Relaxed crystal structures

Ti5CuSb3 (P63/mcm), relaxed in r2SCAN:
{"group": "P6_3/mcm", "cell": {"a": 8.145, "c": 5.476}, "sites": [["Ti", "4d", "1/3", "2/3", 0], ["Ti", "6g", 0.2671, 0, 0.25], ["Sb", "6g", 0.617, 0, 0.25], ["Cu", "2b", 0, 0, 0]]}

Ti5RuSb3 (P63/mcm), relaxed in r2SCAN:
{"group": "P6_3/mcm", "cell": {"a": 8.222, "c": 5.534}, "sites": [["Ti", "4d", "1/3", "2/3", 0], ["Ti", "6g", 0.2582, 0, 0.25], ["Sb", "6g", 0.6078, 0, 0.25], ["Ru", "2b", 0, 0, 0]]}

Ti5PtSb3 (P63/mcm), relaxed in r2SCAN:
{"group": "P6_3/mcm", "cell": {"a": 8.271, "c": 5.497}, "sites": [["Ti", "4d", "1/3", "2/3", 0], ["Ti", "6g", 0.2724, 0, 0.25], ["Sb", "6g", 0.6145, 0, 0.25], ["Pt", "2b", 0, 0, 0]]}

Zr3Ti2Sb3S (P63/mcm), relaxed in r2SCAN:
{"group": "P6_3/mcm", "cell": {"a": 8.353, "c": 5.871}, "sites": [["Ti", "4d", "1/3", "2/3", 0], ["Zr", "6g", 0.253, 0, 0.25], ["Sb", "6g", 0.5984, 0, 0.25], ["S", "2b", 0, 0, 0]]}

LiTi5Sb3 (P63/mcm), relaxed in r2SCAN:
{"group": "P6_3/mcm", "cell": {"a": 8.168, "c": 5.578}, "sites": [["Ti", "4d", "1/3", "2/3", 0], ["Ti", "6g", 0.2858, 0, 0.25], ["Sb", "6g", 0.6278, 0, 0.25], ["Li", "2b", 0, 0, 0]]}

Zr3Ti2Sb3As (P63/mcm), relaxed in r2SCAN:
{"group": "P6_3/mcm", "cell": {"a": 8.526, "c": 5.743}, "sites": [["Ti", "4d", "1/3", "2/3", 0], ["Zr", "6g", 0.2646, 0, 0.25], ["Sb", "6g", 0.6013, 0, 0.25], ["As", "2b", 0, 0, 0]]}

Ti5AgSb3 (P63/mcm), relaxed in PBEsol:
{"group": "P6_3/mcm", "cell": {"a": 8.178, "c": 5.513}, "sites": [["Ti", "4d", "1/3", "2/3", 0], ["Ti", "6g", 0.2848, 0, 0.25], ["Sb", "6g", 0.6225, 0, 0.25], ["Ag", "2b", 0, 0, 0]]}

Ti5Sb3Se (P63/mcm), relaxed in r2SCAN:
{"group": "P6_3/mcm", "cell": {"a": 8.089, "c": 5.842}, "sites": [["Ti", "4d", "1/3", "2/3", 0], ["Ti", "6g", 0.2599, 0, 0.25], ["Sb", "6g", 0.6021, 0, 0.25], ["Se", "2b", 0, 0, 0]]}

Ti5ZnSb3 (P63/mcm), relaxed in PBEsol:
{"group": "P6_3/mcm", "cell": {"a": 8.098, "c": 5.462}, "sites": [["Ti", "4d", "1/3", "2/3", 0], ["Ti", "6g", 0.2714, 0, 0.25], ["Sb", "6g", 0.6164, 0, 0.25], ["Zn", "2b", 0, 0, 0]]}

Ti5AlSb3 (P63/mcm), relaxed in r2SCAN:
{"group": "P6_3/mcm", "cell": {"a": 8.22, "c": 5.507}, "sites": [["Ti", "4d", "1/3", "2/3", 0], ["Ti", "6g", 0.2723, 0, 0.25], ["Sb", "6g", 0.6139, 0, 0.25], ["Al", "2b", 0, 0, 0]]}

Ti5RhSb3 (P63/mcm), relaxed in r2SCAN:
{"group": "P6_3/mcm", "cell": {"a": 8.221, "c": 5.509}, "sites": [["Ti", "4d", "1/3", "2/3", 0], ["Ti", "6g", 0.2649, 0, 0.25], ["Sb", "6g", 0.6123, 0, 0.25], ["Rh", "2b", 0, 0, 0]]}

Ti5Sb3Se (P63/mcm), relaxed in PBEsol:
{"group": "P6_3/mcm", "cell": {"a": 8.007, "c": 5.788}, "sites": [["Ti", "4d", "1/3", "2/3", 0], ["Ti", "6g", 0.2585, 0, 0.25], ["Sb", "6g", 0.602, 0, 0.25], ["Se", "2b", 0, 0, 0]]}
